Relaxed surfaces of Sc2Mn2O7 (Fd-3m)

Miller indices refer to the conventional cell with roughly a = 9.6 Å. A slab's termination, or an adsorbate's site, needn't be the most stable one. Unless it was free, the lattice is the bulk crystal's, which may come from another functional.

A (111) slab (8 Mn, 28 O and 8 Sc atoms, net moment 24 μB), relaxed in r2SCAN with the first 19 atoms held:
44
Lattice="6.7717 0 0 -3.3859 5.8645 0 0 0 24.5759" pbc="T T F"
O 0.275 2.113 10.663
O 3.111 2.113 10.663
O 1.693 4.57 10.663
Mn 1.693 0.977 11.13
Sc 5.079 0.977 11.13
Mn 0 3.91 11.13
Mn 3.386 3.91 11.13
O -1.693 3.249 11.597
O -3.111 5.706 11.597
O -0.275 5.706 11.597
O 1.693 1.294 12.979
O 0.275 3.751 12.979
O 3.111 3.751 12.979
O 5.079 0.977 13.203
Sc 0 0 13.894
Sc 3.386 0 13.894
Sc -1.693 2.932 13.894
Mn 1.693 2.932 13.894
O -1.693 4.887 14.586
O -1.693 3.237 7.467
O -3.122 5.712 7.467
O -0.264 5.712 7.467
O 1.693 2.932 7.796
Mn -1.693 4.887 8.116
Sc 0.056 1.987 8.483
Sc 3.329 1.987 8.483
Sc 1.693 4.822 8.483
O 5.079 0.977 9.113
O 1.693 0.645 9.315
O -0.288 4.076 9.315
O 3.674 4.076 9.315
O 0.254 2.101 14.81
O 3.132 2.101 14.81
O 1.693 4.594 14.81
O 3.636 0.144 16.323
O 6.522 0.144 16.323
O 5.079 2.643 16.323
Sc -1.693 4.887 16.648
Mn 0.06 1.989 16.651
Mn 3.326 1.989 16.651
Mn 1.693 4.818 16.651
O 1.693 1.316 17.241
O 0.293 3.74 17.241
O 3.092 3.74 17.241

A (211) slab (24 Mn, 84 O and 24 Sc atoms, net moment 72 μB), relaxed in r2SCAN with the first 56 atoms held:
132
Lattice="6.7717 0 0 0 16.5873 0 0 0 26.629" pbc="T T F"
O 3.66 10.143 11.201
O 6.497 10.143 11.201
O 3.66 14.29 11.201
O 6.497 14.29 11.201
Sc 0 0 11.36
Sc 3.386 0 11.36
Mn 0 8.294 11.36
Mn 3.386 8.294 11.36
O 0.275 2.298 11.518
O 3.111 2.298 11.518
O 0.275 6.444 11.518
O 3.111 6.444 11.518
O 5.079 7.827 12.02
O 5.079 11.973 12.02
Mn 1.693 5.529 12.337
Sc 5.079 5.529 12.337
O 1.693 11.749 12.337
Sc 1.693 13.823 12.337
Mn 5.079 13.823 12.337
O 1.693 15.896 12.337
O 5.079 3.232 12.654
O 5.079 15.672 12.654
O 0.275 4.614 13.156
O 3.111 4.614 13.156
O 0.275 8.761 13.156
O 3.111 8.761 13.156
Mn 0 2.765 13.315
Mn 3.386 2.765 13.315
Sc 0 11.058 13.315
Sc 3.386 11.058 13.315
O 3.66 0.915 13.473
O 6.497 0.915 13.473
O 3.66 13.356 13.473
O 6.497 13.356 13.473
O 1.693 2.298 13.975
O 1.693 6.444 13.975
Sc 1.693 0 14.292
Mn 5.079 0 14.292
O 5.079 6.22 14.292
Mn 1.693 8.294 14.292
Sc 5.079 8.294 14.292
O 5.079 10.367 14.292
O 1.693 10.143 14.609
O 1.693 14.29 14.609
O 3.66 3.232 15.111
O 6.497 3.232 15.111
O 3.66 15.672 15.111
O 6.497 15.672 15.111
Sc 0 5.529 15.269
Sc 3.386 5.529 15.269
Mn 0 13.823 15.269
Mn 3.386 13.823 15.269
O 0.275 7.827 15.428
O 3.111 7.827 15.428
O 0.275 11.973 15.428
O 3.111 11.973 15.428
O 3.098 0.429 7.147
O 0.291 16.576 7.189
O 0.363 13.256 7.717
O 2.338 14.492 7.696
Sc 6.646 11.33 7.879
Mn 3.114 1.954 8.065
Mn 1.736 16.101 8.107
O 5.055 6.306 8.244
O 4.788 1.944 8.375
O 1.44 10.284 8.393
Sc 5.431 16.461 8.351
O 1.657 6.299 8.468
Mn 5.098 8.112 8.543
O 5.214 10.014 8.611
Sc 1.665 8.286 8.81
O 5.034 14.428 8.769
O 2.896 3.588 8.926
O 1.895 1.339 9.223
O 0.133 3.441 9.261
Sc 6.768 5.533 9.428
Sc 3.347 5.606 9.407
Mn 6.74 13.857 9.384
Mn 3.323 14.001 9.414
O 0.419 15.705 9.404
O 6.612 7.848 9.523
O 3.524 7.922 9.486
O 3.036 15.825 9.494
O 3.69 12.086 9.567
O 6.464 12.036 9.709
O 1.682 13.381 10.1
Mn 1.615 2.949 10.226
Sc 1.909 11.214 10.272
O 5.161 0.628 10.421
Sc 5.245 2.765 10.432
Mn 5.05 11.054 10.379
O 5.011 4.829 10.455
O 1.695 4.667 10.726
O 1.697 8.781 10.808
O 5.083 13.336 15.821
O 5.08 0.862 15.903
O 1.625 0.7 16.174
Sc 1.859 2.764 16.197
O 1.776 4.902 16.208
Mn 1.664 11.063 16.25
Mn 5.001 2.58 16.403
Sc 5.295 10.903 16.357
O 5.067 8.735 16.529
O 3.078 10.08 16.92
O 6.421 6.292 17.135
O 0.304 10.03 17.062
O 0.138 14.195 17.143
O 3.226 14.268 17.106
O 3.805 6.412 17.225
Mn 6.709 8.115 17.215
Mn 3.354 8.26 17.245
Sc 6.733 16.511 17.222
Sc 3.382 16.583 17.201
O 3.519 2.088 17.368
O 5.281 4.19 17.406
O 6.281 1.941 17.703
Sc 5.051 13.83 17.819
O 1.648 7.689 17.86
O 1.828 12.102 18.018
Mn 1.712 14.005 18.086
O 4.826 11.832 18.236
O 5.043 15.817 18.161
O 1.402 3.585 18.254
Sc 2.045 5.655 18.278
O 1.669 15.81 18.385
Mn 5.122 6.015 18.522
Mn 6.499 3.575 18.564
Sc 3.26 10.787 18.75
O 5.724 7.624 18.933
O 3.748 8.861 18.912
O 3.677 5.541 19.44
O 6.484 5.1 19.482

A (331) slab (20 Mn, 70 O and 20 Sc atoms, net moment 60 μB), relaxed in r2SCAN with the first 42 atoms held:
110
Lattice="6.7717 0 0 3.3859 14.7587 0 0 0 25.6922" pbc="T T F"
O 5.079 5.448 10.924
Mn 3.386 4.661 11.109
Mn 6.772 4.661 11.109
Mn 5.079 12.04 11.109
Sc 8.465 12.04 11.109
O 1.693 3.873 11.295
O 3.66 10.938 11.651
O 6.497 10.938 11.651
O 5.079 1.543 11.844
O 1.693 1.165 11.933
Sc 0 0 12.208
Sc 3.386 0 12.208
O 3.111 6.151 12.215
O 7.046 6.151 12.215
Mn 1.693 7.379 12.208
Sc 5.079 7.379 12.208
O 3.111 8.607 12.2
O 7.046 8.607 12.2
O 8.465 13.594 12.482
O 5.079 13.216 12.571
O 3.66 3.821 12.764
O 6.497 3.821 12.764
O 8.465 10.885 13.121
Sc 1.693 2.719 13.306
Mn 5.079 2.719 13.306
Mn 3.386 10.098 13.306
Mn 6.772 10.098 13.306
O 5.079 9.311 13.492
O 3.66 1.617 13.848
O 6.497 1.617 13.848
O 1.693 6.98 14.041
O 5.079 6.603 14.13
Sc 3.386 5.437 14.405
Sc 6.772 5.437 14.405
O 3.66 11.589 14.412
O 6.497 11.589 14.412
Mn 5.079 12.817 14.405
Sc 8.465 12.817 14.405
O 3.66 14.045 14.397
O 6.497 14.045 14.397
O 1.693 4.272 14.679
O 5.079 3.894 14.769
O 1.693 5.339 7.428
O 5.079 5.018 7.632
O 3.568 10.135 7.799
O 6.59 10.135 7.799
O 3.689 12.542 7.778
O 6.469 12.542 7.778
Mn 5.079 11.187 7.914
Sc 8.465 11.39 7.938
O 5.079 2.392 8.122
O 1.693 2.766 8.137
Sc 3.381 3.951 8.085
Sc 6.777 3.951 8.085
O 3.169 7.6 8.31
O 6.988 7.6 8.31
Mn 1.693 6.616 8.685
O 5.079 14.645 8.726
Sc 5.079 6.481 8.943
O 8.465 13.217 9.025
Mn 3.451 13.892 8.963
Mn 6.707 13.892 8.963
O 3.086 5.494 9.491
O 7.072 5.494 9.491
Sc 3.341 9.152 9.727
Sc 6.817 9.152 9.727
O 8.465 10.53 9.715
O 5.079 10.844 9.654
O 3.652 0.692 9.938
O 6.505 0.692 9.938
Sc 1.693 1.847 9.861
Mn 5.079 1.951 9.876
O 3.665 3.155 10.04
O 6.492 3.155 10.04
O 8.465 7.802 10.313
O 5.079 8.151 10.264
O 3.634 13.136 10.575
O 6.524 13.136 10.575
O 3.102 9.235 14.954
O 7.055 9.235 14.954
O 1.693 1.519 15.344
Sc 5.079 8.346 15.387
Mn 3.387 0.717 15.563
Mn 6.771 0.717 15.563
Mn 8.465 8.259 15.602
O 8.465 14.712 15.731
O 3.236 7.11 16.14
O 6.922 7.11 16.14
O 8.465 12.041 16.234
O 5.079 12.304 16.196
Sc 1.693 3.223 16.463
O 3.666 2.254 16.633
O 6.491 2.254 16.633
Mn 5.079 3.421 16.562
Sc 3.388 10.834 16.639
Sc 6.769 10.834 16.639
O 3.5 4.607 16.82
O 6.658 4.607 16.82
O 5.079 9.706 16.823
O 8.465 9.462 17.015
O 3.709 14.537 17.154
O 6.448 14.537 17.154
Sc 8.465 13.488 17.531
Mn 5.079 13.305 17.622
Mn 3.38 6.195 17.663
Mn 6.778 6.195 17.663
O 5.079 6.48 18.133
O 3.53 12.306 18.161
O 6.627 12.306 18.161
O 1.693 6.126 18.254

A (110) slab (16 Mn, 56 O and 16 Sc atoms, net moment 48 μB), relaxed in r2SCAN with the first 44 atoms held:
88
Lattice="6.7717 0 0 0 9.5767 0 0 0 27.0251" pbc="T T F"
O 3.66 3.591 10.836
O 6.497 3.591 10.836
O 0.275 5.985 10.836
O 3.111 5.985 10.836
Sc 1.693 2.394 11.11
Mn 5.079 2.394 11.11
Mn 1.693 7.183 11.11
Sc 5.079 7.183 11.11
O 3.66 1.197 11.385
O 6.497 1.197 11.385
O 0.275 8.38 11.385
O 3.111 8.38 11.385
Mn 0 0 12.803
Mn 3.386 0 12.803
O 1.693 0.809 12.803
O 5.079 3.203 12.803
O 1.693 3.591 12.803
Sc 0 4.788 12.803
Sc 3.386 4.788 12.803
O 5.079 5.985 12.803
O 1.693 6.374 12.803
O 5.079 8.768 12.803
O 3.66 1.197 14.222
O 6.497 1.197 14.222
O 0.275 8.38 14.222
O 3.111 8.38 14.222
Sc 1.693 2.394 14.496
Mn 5.079 2.394 14.496
Mn 1.693 7.183 14.496
Sc 5.079 7.183 14.496
O 3.66 3.591 14.771
O 6.497 3.591 14.771
O 0.275 5.985 14.771
O 3.111 5.985 14.771
Sc 0 0 16.189
Sc 3.386 0 16.189
O 1.693 1.197 16.189
O 5.079 1.585 16.189
O 1.693 3.979 16.189
Mn 0 4.788 16.189
Mn 3.386 4.788 16.189
O 5.079 5.597 16.189
O 1.693 7.991 16.189
O 5.079 8.38 16.189
O 3.573 1.276 7.412
O 6.585 1.276 7.412
O 0.187 8.301 7.412
O 3.199 8.301 7.412
Mn 5.079 2.264 7.813
Mn 1.693 7.313 7.813
Sc 1.693 2.555 7.885
Sc 5.079 7.022 7.885
O 3.702 3.559 8.012
O 6.455 3.559 8.012
O 0.317 6.018 8.012
O 3.069 6.018 8.012
Sc 0 0 9.083
Sc 3.386 0 9.083
O 1.693 1.248 9.376
O 5.079 1.479 9.403
O 1.693 3.984 9.412
Mn 0 4.788 9.364
Mn 3.386 4.788 9.364
O 5.079 5.592 9.412
O 1.693 8.098 9.403
O 5.079 8.329 9.376
O 3.668 3.588 17.586
O 6.489 3.588 17.586
O 0.282 5.988 17.586
O 3.103 5.988 17.586
Sc 1.693 2.544 17.836
Sc 5.079 7.033 17.836
Mn 5.079 2.446 18.012
Mn 1.693 7.13 18.012
O 3.542 1.273 18.287
O 6.616 1.273 18.287
O 0.156 8.304 18.287
O 3.23 8.304 18.287
Sc 0 4.788 19.334
Sc 3.386 4.788 19.334
O 1.693 3.614 19.49
O 5.079 5.963 19.49
Mn 0 0 19.551
Mn 3.386 0 19.551
O 5.079 3.308 19.619
O 1.693 6.269 19.619
O 1.693 0.23 20.073
O 5.079 9.347 20.073
